Relaxed structures from a DFT study of an O vacancy near the interface of Hf0.5Zr0.5O2/SiO2 on Si(001)

They can include metastable forms and reference structures, such as a clean host or a free molecule. Learned potentials proposed many of the starting structures, and made any amorphous part.

A periodic cell (H4Hf17O129Si122Zr16, charge +1, net moment 1 μB), relaxed in r2SCAN:
288
Lattice="10.8885 0 0 0 10.8885 0 1.0861 -0.355 38.0228" pbc="T T T"
O 2.872 2.626 0.132
O 8.341 8.075 0.203
Si 4.038 3.758 0.338
Si 9.54 9.168 0.309
Si 1.613 1.619 0.406
Si 4.063 9.235 0.406
Si 1.971 6.886 0.47
Si 7.251 6.914 0.534
Si 7.511 1.691 0.554
Si 9.19 3.478 0.584
Si 0.248 8.025 1.625
Si 2.838 10.828 1.611
Si 5.693 2.678 1.669
Si 5.634 8.102 1.743
Si 8.514 10.824 1.711
Si 0.116 2.668 1.832
Si 3.05 5.345 1.796
Si 8.336 5.29 1.802
Si 4.28 1.274 2.982
Si 1.553 9.441 3.029
Si 7.045 9.489 3.04
Si 1.557 4.045 3.1
Si 9.784 6.685 3.051
Si 9.799 1.218 3.197
Si 6.944 4.016 3.166
Si 4.367 6.719 3.161
Si 2.939 2.636 4.392
Si 2.937 8.108 4.416
Si 8.401 8.083 4.386
Si 5.649 10.83 4.393
Si 8.369 2.628 4.453
Si 0.229 5.391 4.477
Si 0.267 10.758 4.505
Si 5.67 5.38 4.554
Si 1.617 1.287 5.811
Si 6.995 1.287 5.792
Si 4.261 3.998 5.81
Si 9.743 4.007 5.806
Si 1.583 6.765 5.803
Si 7.068 6.758 5.832
Si 9.741 9.421 5.805
Si 4.306 9.467 5.787
Si 8.375 10.814 7.129
Si 2.969 -0.056 7.181
Si 0.231 2.652 7.157
Si 5.651 2.658 7.15
Si 2.928 5.395 7.152
Si 8.409 5.379 7.188
Si 0.217 8.088 7.176
Si 5.677 8.118 7.164
Si 4.327 1.317 8.542
Si 9.728 1.291 8.496
Si 1.575 4.048 8.515
Si 7.008 4.016 8.515
Si 4.305 6.741 8.512
Si 1.58 9.461 8.515
Si 7.041 9.483 8.526
Si 9.757 6.745 8.559
Si 11.072 -0.083 9.849
Si 5.709 -0.03 9.888
Si 8.361 2.647 9.868
Si 2.971 2.725 9.861
Si 5.663 5.385 9.881
Si 11.114 5.385 9.907
Si 2.963 8.119 9.873
Si 8.384 8.12 9.902
Si 1.573 1.323 11.097
Si 9.693 4.03 11.215
Si 1.598 6.769 11.24
Si 6.999 6.762 11.243
Si 4.36 9.487 11.212
Si 7.041 1.309 11.308
Si 4.332 4.053 11.297
Si 9.722 9.485 11.291
Si 2.979 0.036 12.43
Si 11.073 2.608 12.454
Si 8.351 5.412 12.597
Si 2.982 5.472 12.626
Si 5.689 8.141 12.642
Si 11.129 8.129 12.604
Si 8.348 -0.081 12.717
Si 5.697 2.684 12.684
Si 1.542 4.001 13.725
Si 1.676 9.569 13.786
Si 9.744 6.774 13.947
Si 4.295 1.271 13.954
Si 9.794 1.289 13.959
Si 7.022 4.085 14.062
Si 4.26 6.894 14.064
Si 7.009 9.444 14.164
Si 2.643 2.488 15.083
Si 10.957 5.15 15.087
Si 0.573 0.162 15.197
Si 8.746 2.943 15.219
Si 5.858 5.753 15.325
Si 3.293 8.748 15.261
Si 5.113 10.365 15.266
Si 8.251 7.82 15.463
O 1.587 1.366 15.639
O 9.869 4.054 15.713
O 7.082 6.732 15.796
H 0.868 5.784 16.16
O 3.077 3.317 16.417
O 8.202 2.184 16.565
O 11.219 10.245 16.61
H 5.399 -0.091 16.665
O 5.079 5.441 16.727
O 2.519 8.656 16.744
O 8.93 8.118 16.941
Si 1.306 9.365 17.581
O 6.512 3.641 17.873
Si 7.867 2.772 18.031
Si 2.605 3.387 17.961
O 10.03 5.935 17.978
O 1.082 3.991 18.082
Si 5.309 4.69 18.126
Si 9.794 7.527 18.187
O 11.24 8.248 18.261
O 9.239 3.503 18.549
O 2.68 1.907 18.587
Si 10.52 4.527 18.632
O 3.838 4.213 18.652
O 1.966 10.268 18.758
O 7.398 1.606 19.023
O 5.917 5.629 19.303
Si 2.061 0.788 19.554
O 8.996 7.779 19.614
O 11.448 1.32 19.91
O 6.629 10.17 20.005
O 10.76 4.821 20.204
Si 7.502 0.638 20.29
O 9.098 0.345 20.459
Si 6.357 5.283 20.818
O 2.914 0.652 20.922
Si 10.369 1.111 21.066
O 7.818 4.666 21.115
Si 9.198 8.085 21.194
Hf 5.975 8.888 21.32
O 5.277 4.238 21.474
O 6.33 6.765 21.506
O 10.373 9.061 21.527
O 7.06 1.293 21.692
O 3.252 5.842 21.7
Zr 9.739 4.574 21.804
O 10.023 2.503 21.906
O 4.115 8.335 21.939
O 7.852 8.665 22.022
O 9.348 6.701 22.087
O 2.837 3.231 22.206
Si 3.883 4.447 22.228
O 1.521 7.758 22.177
O 11.008 0.375 22.37
Si 2.992 7.265 22.403
O 5.397 10.357 22.611
Hf 3.126 1.143 22.821
Zr 11.539 9.307 23.123
O 11.297 4.91 23.184
Zr 7.581 6.735 23.326
O 2.54 10.054 23.322
Hf 6.561 0.937 23.573
O 4.899 2.051 23.611
O 1.567 1.923 23.784
O 6.438 5.119 23.827
O 3.824 4.683 23.892
Hf 10.413 1.646 23.961
O 8.387 2.065 24.025
O 8.844 4.971 23.96
O 3.31 7.28 24.085
O 5.856 7.713 24.059
Zr 4.408 9.28 24.135
Hf 1.832 3.927 24.214
O 11.452 7.899 24.702
O 10.582 -0.161 24.773
Zr 10.404 6.1 24.8
O 8.721 7.564 24.802
Zr 7.492 3.715 25.007
Hf 5.014 6.035 25.003
O 6.187 10.244 24.956
O 3.663 0.469 25.07
O 10.963 3.202 25.298
O 6.564 1.768 25.595
O 1.357 5.561 25.552
Zr 4.528 2.308 25.792
O 5.582 4.136 25.95
O 2.683 3.127 25.976
Hf 2.12 7.418 26.048
O 3.679 8.868 26.075
O 6.688 6.402 26.32
O 3.74 6.137 26.556
O 8.583 9.887 26.563
O 9.712 6.108 26.698
Zr 6.749 -0.126 26.827
Hf 8.265 7.726 26.788
Hf 10.489 10.554 26.812
O 1.395 0.914 26.854
O 8.014 3.881 26.909
O 1.203 9.214 26.892
Zr 2.956 10.592 26.892
O 9.918 1.599 27.086
Hf 0.899 2.846 27.182
O 4.691 0.924 27.392
O 6.577 8.86 27.652
Zr 6.463 5.018 27.875
O 1.866 7.006 28.117
O 9.902 8.038 28.127
O 7.271 1.274 28.216
O 10.355 4.047 28.324
Hf 8.848 2.63 28.384
O 4.874 3.782 28.438
O 2.195 3.875 28.426
Zr 3.304 5.581 28.547
O 7.882 6.452 28.662
Hf 9.811 5.976 28.833
O 5.176 6.449 28.838
O 2.536 10.029 28.896
O 10.555 10.438 28.92
Zr 11.639 8.595 29.047
Zr 5.682 2.107 29.319
O 7.301 3.698 29.394
Hf 5.802 8.274 29.397
O 0.93 1.92 29.462
O 5.443 10.374 29.712
O 3.801 1.643 29.988
O 10.941 6.97 30.222
O 9.252 1.951 30.302
Hf 2.338 3.047 30.285
O 3.972 8.348 30.366
Hf 3.609 10.525 30.408
O 2.972 5.201 30.5
Zr 10.879 0.522 30.661
O 9.299 4.779 30.947
O 11.604 9.371 31.004
O 6.471 7.841 31.198
O 5.751 3.015 31.388
Zr 7.887 3.07 31.368
O 0.933 3.858 31.58
O 2.035 0.827 31.671
Si 10.438 4.553 32.059
Hf 10.893 7.912 32.239
O 9.778 0.142 32.342
O 3.32 3.43 32.264
Hf 4.205 7.954 32.269
O 7.355 9.995 32.274
O 2.364 7.316 32.421
O 8.862 7.832 32.437
Si 7.367 8.402 32.443
Zr 2.352 5.277 32.536
O 3.534 9.874 32.547
O 7.642 1.669 32.72
Si 4.759 2.824 32.666
O 11.09 5.868 32.774
O 4.37 1.256 32.941
O 4.877 6.105 32.914
Si 8.3 0.229 32.985
Si 2.937 0.47 33.004
O 9.802 3.486 33.137
O 6.202 8.087 33.644
O 5.392 3.477 34.019
O 11.144 8.76 33.987
Si 5.736 6.576 34.257
O 2.114 0.626 34.359
O 2.62 5.155 34.485
O 8.138 -0.056 34.59
O 7.212 5.978 34.661
Si 10.025 3.268 34.782
O 11.566 2.725 35.088
O 8.87 2.294 35.29
O 9.592 4.717 35.349
O 4.487 6.818 35.306
O 3.506 2.488 35.428
O 9.688 7.206 35.42
Si 2.021 1.81 35.498
Si 5.117 2.802 35.498
Si 11.099 8.086 35.451
Si 7.786 1.134 35.636
O 6.208 1.583 35.571
Si 8.619 5.994 35.606
Si 2.904 6.271 35.607
O 1.679 7.348 35.552
O 11.023 9.08 36.746
O 5.437 3.785 36.758
O 1.91 1.127 36.96
O 8.113 0.676 37.137
O 2.809 5.67 37.103
O 7.951 5.961 37.073
H 5.763 9.412 37.18
H 10.761 3.536 37.271
O 4.042 7.742 37.986

A periodic cell (H4Hf17O129Si122Zr16, charge -1, net moment 1 μB), relaxed in r2SCAN:
288
Lattice="10.8885 0 0 0 10.8885 0 1.0861 -0.355 38.0228" pbc="T T T"
O 2.852 2.724 0.141
O 8.316 8.107 0.169
Si 4.028 3.852 0.3
Si 9.461 9.26 0.257
Si 1.595 1.721 0.423
Si 2.01 7.046 0.38
Si 7.195 6.961 0.443
Si 4.106 9.388 0.426
Si 7.511 1.789 0.586
Si 9.186 3.562 0.61
Si 0.24 8.14 1.54
Si 2.829 0.048 1.624
Si 8.488 0.007 1.72
Si 5.672 2.776 1.661
Si 3.027 5.46 1.731
Si 5.641 8.179 1.728
Si 8.3 5.383 1.77
Si 0.105 2.752 1.86
Si 4.271 1.374 2.987
Si 9.776 6.786 2.99
Si 1.528 9.524 3.002
Si 7.034 9.558 3.046
Si 1.56 4.151 3.079
Si 4.349 6.801 3.131
Si 9.786 1.284 3.202
Si 6.93 4.106 3.156
Si 5.631 0.018 4.384
Si 2.929 2.735 4.384
Si 8.35 2.704 4.436
Si 0.208 5.486 4.439
Si 2.915 8.185 4.386
Si 8.405 8.158 4.37
Si 5.649 5.464 4.537
Si 0.26 10.829 4.5
Si 1.609 1.367 5.797
Si 6.983 1.359 5.782
Si 4.254 4.078 5.808
Si 9.732 4.086 5.779
Si 1.568 6.841 5.782
Si 7.061 6.832 5.811
Si 4.285 9.538 5.768
Si 9.736 9.49 5.801
Si 8.363 -0.007 7.112
Si 0.214 2.725 7.133
Si 5.639 2.724 7.138
Si 2.91 5.469 7.134
Si 5.662 8.188 7.139
Si 2.954 0.014 7.164
Si 8.395 5.445 7.166
Si 0.208 8.153 7.165
Si 4.316 1.377 8.53
Si 9.716 1.358 8.479
Si 1.562 4.113 8.496
Si 7 4.078 8.502
Si 4.293 6.807 8.495
Si 9.746 6.803 8.543
Si 1.572 9.524 8.504
Si 7.029 9.545 8.507
Si 11.057 -0.022 9.828
Si 2.955 2.783 9.837
Si 5.696 0.022 9.871
Si 8.35 2.705 9.852
Si 5.648 5.443 9.86
Si 11.099 5.44 9.888
Si 2.954 8.178 9.858
Si 8.369 8.176 9.877
Si 1.562 1.378 11.077
Si 9.685 4.081 11.202
Si 1.588 6.819 11.222
Si 6.99 6.813 11.225
Si 4.355 9.533 11.203
Si 7.03 1.358 11.291
Si 4.319 4.104 11.276
Si 9.707 9.537 11.27
Si 2.967 0.084 12.403
Si 11.063 2.653 12.437
Si 2.968 5.515 12.608
Si 8.339 5.459 12.576
Si 5.682 8.179 12.632
Si 11.112 8.175 12.581
Si 8.334 -0.039 12.699
Si 5.68 2.73 12.659
Si 1.532 4.04 13.716
Si 1.668 9.609 13.756
Si 4.279 1.313 13.931
Si 9.786 1.326 13.94
Si 9.733 6.815 13.934
Si 7.013 4.122 14.038
Si 4.255 6.922 14.055
Si 7.005 9.48 14.157
Si 2.629 2.519 15.072
Si 10.939 5.184 15.073
Si 0.562 0.188 15.176
Si 8.729 2.972 15.2
Si 3.282 8.778 15.229
Si 5.097 10.402 15.239
Si 5.851 5.77 15.321
Si 8.245 7.847 15.464
O 1.572 1.395 15.622
O 9.848 4.087 15.694
O 7.064 6.766 15.782
H 0.843 5.814 16.154
O 3.066 3.326 16.418
O 8.179 2.205 16.539
H 5.373 -0.052 16.64
O 11.21 10.261 16.587
O 5.109 5.423 16.735
O 2.5 8.664 16.704
O 8.919 8.111 16.952
Si 1.296 9.374 17.555
O 6.486 3.586 17.916
Si 7.863 2.742 18.032
Si 2.595 3.386 17.964
O 10.035 5.93 17.99
O 1.071 3.987 18.078
Si 5.311 4.673 18.142
Si 9.791 7.522 18.197
O 11.233 8.257 18.239
O 9.232 3.491 18.525
O 2.674 1.907 18.59
O 3.826 4.219 18.648
Si 10.509 4.515 18.646
O 1.977 10.268 18.724
O 7.444 1.537 19
O 5.924 5.605 19.317
Si 2.077 0.77 19.556
O 9.009 7.759 19.63
O 0.573 1.276 19.927
O 6.648 10.112 20.003
O 10.748 4.781 20.217
Si 7.528 0.576 20.283
O 9.125 0.272 20.446
Si 6.382 5.236 20.83
O 2.944 0.611 20.905
Si 10.38 1.046 21.08
O 7.836 4.595 21.089
Si 9.215 8.032 21.222
Hf 6 8.84 21.345
O 5.302 4.188 21.477
O 6.372 6.709 21.53
O 10.411 8.982 21.548
O 7.096 1.239 21.681
O 3.278 5.78 21.723
Zr 9.74 4.503 21.835
O 10.029 2.439 21.904
O 4.144 8.266 21.924
O 7.88 8.625 22.046
O 9.352 6.637 22.097
O 2.871 3.168 22.207
Si 3.913 4.386 22.247
O 1.552 7.692 22.205
O 11.005 0.302 22.382
Si 3.028 7.207 22.426
O 5.419 10.305 22.612
Hf 3.168 1.073 22.823
O 11.313 4.821 23.181
Zr 0.687 9.248 23.152
O 2.574 9.997 23.309
Zr 7.601 6.677 23.372
Hf 6.601 0.885 23.578
O 4.928 1.979 23.599
O 1.596 1.841 23.771
O 3.858 4.61 23.908
O 6.471 5.048 23.859
Hf 10.438 1.577 23.985
O 8.421 2.011 24.037
O 8.869 4.909 23.973
O 3.352 7.225 24.097
O 5.887 7.651 24.087
Hf 1.86 3.849 24.223
Zr 4.436 9.241 24.181
O 11.485 7.861 24.73
O 10.628 -0.218 24.811
Zr 10.443 6.049 24.794
O 8.744 7.503 24.837
O 6.261 10.185 24.935
Hf 5.047 5.964 25.033
O 3.727 0.355 25.091
Zr 7.519 3.648 25.078
O 10.988 3.109 25.308
O 1.405 5.503 25.514
O 6.592 1.713 25.588
Zr 4.529 2.235 25.773
O 2.685 3.054 25.97
O 5.599 4.07 25.992
Hf 2.159 7.348 26.08
O 3.719 8.787 26.099
O 6.721 6.31 26.355
O 3.777 6.066 26.572
O 8.627 9.792 26.605
O 9.791 6.022 26.673
Zr 6.804 -0.207 26.827
Hf 8.306 7.632 26.839
O 1.458 0.822 26.938
O 1.265 9.151 26.941
Hf 10.53 10.477 26.861
O 8.008 3.773 26.989
Zr 3.035 10.51 26.974
O 9.937 1.511 27.147
Hf 0.917 2.754 27.211
O 4.758 0.885 27.413
O 6.524 8.81 27.612
Zr 6.494 4.957 27.937
O 1.897 6.893 28.115
O 9.962 7.951 28.114
O 7.305 1.174 28.269
O 10.392 3.965 28.312
O 2.236 3.768 28.407
Hf 8.881 2.548 28.491
O 4.896 3.688 28.5
Zr 3.359 5.479 28.567
O 8.011 6.221 28.608
Hf 9.941 5.904 28.832
O 5.218 6.416 28.92
O 2.761 9.731 28.965
O 10.6 10.36 28.958
Zr 11.716 8.535 29.065
Zr 5.602 1.912 29.255
O 0.886 1.877 29.458
O 7.289 3.518 29.51
Hf 5.811 8.339 29.455
O 5.436 10.474 29.723
O 3.736 1.509 29.968
O 11.077 6.936 30.208
Hf 2.339 2.959 30.294
O 9.233 1.955 30.41
O 7.429 8.241 30.438
O 2.927 5.074 30.459
Hf 3.639 10.351 30.599
Zr 10.899 0.488 30.698
O 9.448 4.745 30.889
O 4.427 8.453 30.936
O 0.896 9.373 30.991
O 5.82 2.627 31.346
Zr 7.898 3.252 31.511
O 1.986 0.836 31.701
O 0.996 3.713 31.69
Si 7.714 8.393 32.024
Si 10.543 4.535 32.058
O 3.431 3.326 32.196
Hf 11.184 7.869 32.245
O 2.416 7.219 32.341
O 9.188 7.863 32.292
O 9.849 0.127 32.389
O 7.444 9.937 32.422
Si 4.803 2.615 32.623
Zr 2.519 5.191 32.558
O 7.754 1.7 32.714
O 11.215 5.827 32.745
O 6.504 7.545 32.788
O 3.278 9.81 32.764
O 4.746 5.89 32.93
Si 8.372 0.241 33.028
O 4.306 1.103 32.977
Si 6.482 5.771 32.976
Hf 4.161 7.885 33.004
Si 2.799 0.437 33.081
O 9.736 3.603 33.164
O 5.425 3.331 33.949
O 11.217 8.76 34.013
O 1.974 0.74 34.404
O 2.459 5.202 34.522
O 7.296 5.788 34.458
O 8.23 0.077 34.648
Si 9.994 3.431 34.822
O 3.508 7.592 34.874
O 11.514 2.842 35.131
O 8.786 2.514 35.346
O 9.312 7.455 35.3
O 3.485 2.539 35.422
O 9.694 4.905 35.394
Si 10.789 8.158 35.44
Si 1.966 1.926 35.523
Si 5.106 2.815 35.481
Si 8.518 6.051 35.5
Si 2.502 6.474 35.523
O 6.194 1.592 35.63
Si 7.803 1.256 35.667
O 11.893 7.033 35.802
O 5.431 3.826 36.717
O 10.815 9.237 36.685
O 1.869 1.252 36.994
O 2.902 5.899 36.992
O 7.861 6.018 36.994
O 8.158 0.787 37.159
H 5.836 9.609 37.237
H 10.762 3.603 37.296
O 4.103 7.905 37.97

A periodic cell (H4Hf17O129Si122Zr16), relaxed in r2SCAN:
288
Lattice="10.8885 0 0 0 10.8885 0 1.0861 -0.355 38.0228" pbc="T T T"
O 2.886 2.61 0.167
O 8.348 8.068 0.228
Si 9.551 9.158 0.309
Si 1.628 1.595 0.401
Si 4.05 3.745 0.351
Si 4.074 9.219 0.411
Si 7.523 1.682 0.542
Si 1.977 6.866 0.459
Si 7.265 6.896 0.533
Si 9.202 3.468 0.587
Si 0.258 8.009 1.622
Si 2.849 10.811 1.617
Si 5.707 2.662 1.674
Si 5.644 8.082 1.745
Si 8.52 10.814 1.709
Si 0.126 2.646 1.827
Si 3.053 5.332 1.8
Si 8.346 5.274 1.809
Si 4.292 1.258 2.986
Si 1.56 9.423 3.03
Si 7.053 9.476 3.039
Si 1.562 4.027 3.099
Si 9.793 6.672 3.053
Si 9.804 1.204 3.197
Si 6.952 4.001 3.171
Si 4.371 6.706 3.163
Si 2.946 2.621 4.393
Si 2.942 8.093 4.42
Si 8.408 8.07 4.387
Si 5.656 10.813 4.397
Si 8.376 2.613 4.457
Si 0.235 5.373 4.477
Si 0.272 10.742 4.504
Si 5.674 5.365 4.556
Si 1.621 1.272 5.811
Si 7 1.272 5.795
Si 4.265 3.983 5.813
Si 9.748 3.993 5.81
Si 1.588 6.748 5.806
Si 7.072 6.745 5.832
Si 9.746 9.407 5.807
Si 4.311 9.453 5.79
Si 8.38 10.799 7.132
Si 0.235 2.636 7.16
Si 5.654 2.642 7.153
Si 2.931 5.379 7.156
Si 8.411 5.365 7.19
Si 0.22 8.072 7.178
Si 5.681 8.103 7.166
Si 2.971 10.818 7.183
Si 4.328 1.303 8.545
Si 9.73 1.277 8.5
Si 1.577 4.033 8.518
Si 7.01 4.002 8.518
Si 4.308 6.726 8.516
Si 1.582 9.446 8.517
Si 7.043 9.468 8.53
Si 9.759 6.73 8.561
Si 5.709 -0.045 9.891
Si 8.362 2.633 9.871
Si 2.972 2.71 9.866
Si 5.664 5.37 9.885
Si 11.114 5.37 9.91
Si 2.963 8.105 9.876
Si 8.385 8.104 9.905
Si 11.074 10.791 9.853
Si 1.573 1.31 11.102
Si 9.691 4.016 11.219
Si 6.998 6.747 11.248
Si 1.598 6.755 11.242
Si 4.359 9.473 11.216
Si 7.039 1.295 11.311
Si 4.331 4.038 11.302
Si 9.722 9.47 11.294
Si 2.979 0.023 12.436
Si 11.071 2.593 12.459
Si 8.348 5.395 12.603
Si 2.981 5.458 12.63
Si 5.686 8.126 12.646
Si 11.128 8.113 12.606
Si 8.345 -0.096 12.719
Si 5.695 2.67 12.689
Si 1.538 3.989 13.729
Si 1.673 9.554 13.787
Si 9.741 6.759 13.95
Si 4.291 1.26 13.962
Si 9.788 1.276 13.961
Si 7.016 4.071 14.07
Si 4.256 6.882 14.07
Si 7.006 9.43 14.166
Si 2.636 2.478 15.093
Si 10.952 5.137 15.094
Si 0.565 0.145 15.198
Si 8.738 2.924 15.228
Si 5.85 5.739 15.335
Si 3.287 8.738 15.269
Si 5.111 10.352 15.27
Si 8.249 7.807 15.465
O 1.581 1.35 15.631
O 9.863 4.038 15.704
O 7.078 6.718 15.79
H 0.863 5.771 16.165
O 3.055 3.308 16.424
O 8.197 2.164 16.569
O 11.211 10.228 16.606
H 5.401 -0.106 16.668
O 5.066 5.437 16.732
O 2.513 8.652 16.745
O 8.929 8.11 16.934
Si 1.297 9.357 17.59
O 6.498 3.628 17.841
Si 7.852 2.76 18.037
Si 2.586 3.378 17.974
O 10.016 5.927 17.974
O 1.066 3.99 18.086
Si 5.301 4.677 18.133
Si 9.783 7.519 18.194
O 11.234 8.232 18.253
O 9.224 3.497 18.537
O 2.655 1.897 18.59
O 3.827 4.202 18.649
Si 10.502 4.523 18.651
O 1.952 10.267 18.756
O 7.369 1.601 19.023
O 5.919 5.608 19.301
Si 2.044 0.781 19.574
O 8.978 7.789 19.602
O 11.429 1.308 19.921
O 6.608 10.164 20.005
O 10.739 4.819 20.214
Si 7.479 0.631 20.297
O 9.08 0.352 20.447
Si 6.352 5.278 20.83
O 2.903 0.642 20.928
Si 10.345 1.111 21.08
O 7.808 4.642 21.105
Si 9.178 8.093 21.19
Hf 5.954 8.89 21.34
O 5.256 4.244 21.47
O 6.336 6.769 21.491
O 10.367 9.057 21.506
O 7.042 1.291 21.693
O 3.231 5.84 21.69
Zr 9.722 4.579 21.834
O 10.008 2.51 21.905
O 4.087 8.331 21.897
O 7.845 8.683 22.021
O 9.314 6.701 22.061
O 2.821 3.226 22.198
Si 3.86 4.447 22.23
O 1.497 7.751 22.173
O 10.965 0.367 22.384
Si 2.972 7.265 22.392
O 5.365 10.369 22.608
Hf 3.109 1.148 22.84
Zr 11.513 9.295 23.131
O 11.28 4.924 23.197
Zr 7.573 6.756 23.341
O 2.505 10.045 23.306
Hf 6.539 0.939 23.584
O 4.883 2.066 23.6
O 1.541 1.932 23.78
O 6.422 5.137 23.798
O 3.798 4.688 23.889
Hf 10.392 1.644 23.985
O 8.371 2.061 24.021
O 8.829 4.987 23.955
O 5.84 7.739 24.022
O 3.3 7.286 24.067
Zr 4.378 9.294 24.134
Hf 1.807 3.932 24.233
O 11.438 7.884 24.706
O 10.56 -0.164 24.784
Zr 10.376 6.091 24.848
O 8.732 7.59 24.793
O 3.631 0.479 25.021
Zr 7.464 3.717 25.002
Hf 5.005 6.046 24.987
O 6.157 10.256 24.957
O 10.94 3.212 25.306
O 6.534 1.779 25.581
O 1.334 5.559 25.581
Zr 4.503 2.316 25.788
O 5.558 4.144 25.922
O 2.662 3.134 25.983
Hf 2.108 7.424 26.058
O 3.652 8.881 26.055
O 6.694 6.413 26.271
O 3.731 6.151 26.536
O 8.55 9.93 26.583
O 9.654 6.119 26.731
O 1.372 0.929 26.826
Hf 8.245 7.776 26.782
Hf 10.46 10.575 26.833
Zr 6.676 -0.104 26.855
O 8.014 3.888 26.87
O 1.179 9.223 26.89
Zr 2.919 10.603 26.877
O 9.914 1.622 27.119
Hf 0.872 2.862 27.219
O 4.651 0.902 27.344
O 6.535 8.847 27.58
Zr 6.453 5.037 27.852
O 1.881 7.03 28.119
O 9.892 8.062 28.124
O 7.25 1.328 28.17
O 10.327 4.081 28.336
Hf 8.817 2.641 28.42
O 4.85 3.845 28.424
O 2.182 3.893 28.437
Zr 3.316 5.581 28.537
O 7.803 6.614 28.685
O 5.164 6.462 28.813
Hf 9.73 5.997 28.875
O 2.555 10.037 28.881
O 10.566 10.453 28.925
Zr 11.637 8.602 29.039
O 0.986 1.916 29.42
Zr 5.755 2.216 29.369
O 7.354 3.878 29.354
Hf 5.904 8.213 29.369
O 5.517 10.32 29.632
O 3.874 1.648 30.02
O 10.917 6.983 30.214
O 9.341 1.992 30.312
Hf 2.374 3.036 30.279
O 4.043 8.339 30.338
Hf 3.708 10.521 30.343
O 3.023 5.209 30.504
Zr 10.895 0.555 30.655
O 9.301 4.821 30.948
O 11.607 9.375 30.999
O 6.477 7.831 31.24
Zr 7.845 3.071 31.328
O 5.731 3.147 31.415
O 0.947 3.902 31.509
O 2.049 0.864 31.655
Si 10.45 4.561 32.037
Hf 10.9 7.929 32.228
Hf 4.245 7.97 32.236
O 9.779 0.137 32.329
O 3.293 3.442 32.3
O 7.346 10.005 32.283
O 2.393 7.346 32.404
Zr 2.352 5.307 32.498
O 8.876 7.856 32.463
Si 7.376 8.414 32.466
O 3.596 9.914 32.488
O 7.639 1.685 32.731
Si 4.756 2.884 32.682
O 11.107 5.883 32.755
O 4.897 6.125 32.923
Si 8.302 0.247 32.967
Si 2.979 0.502 32.959
O 4.405 1.305 32.953
O 9.918 3.483 33.153
O 6.224 8.101 33.683
O 5.388 3.523 34.048
O 11.167 8.756 33.996
O 2.169 0.627 34.337
Si 5.751 6.584 34.262
O 2.619 5.168 34.466
O 8.163 -0.048 34.582
O 7.231 5.98 34.674
Si 10.08 3.27 34.78
O 11.609 2.713 35.133
O 8.926 2.295 35.301
O 4.511 6.797 35.333
O 9.622 4.711 35.364
O 9.708 7.202 35.442
Si 2.061 1.788 35.492
O 3.539 2.479 35.47
Si 5.143 2.813 35.505
Si 11.119 8.079 35.451
Si 7.824 1.147 35.617
O 6.249 1.61 35.573
Si 8.641 5.983 35.602
Si 2.92 6.261 35.595
O 1.702 7.352 35.584
O 5.455 3.779 36.787
O 11.031 9.074 36.755
O 1.949 1.084 36.954
O 8.132 0.678 37.127
O 2.823 5.652 37.098
O 7.976 5.944 37.078
H 5.776 9.4 37.19
H 10.781 3.544 37.285
O 4.049 7.73 38.002
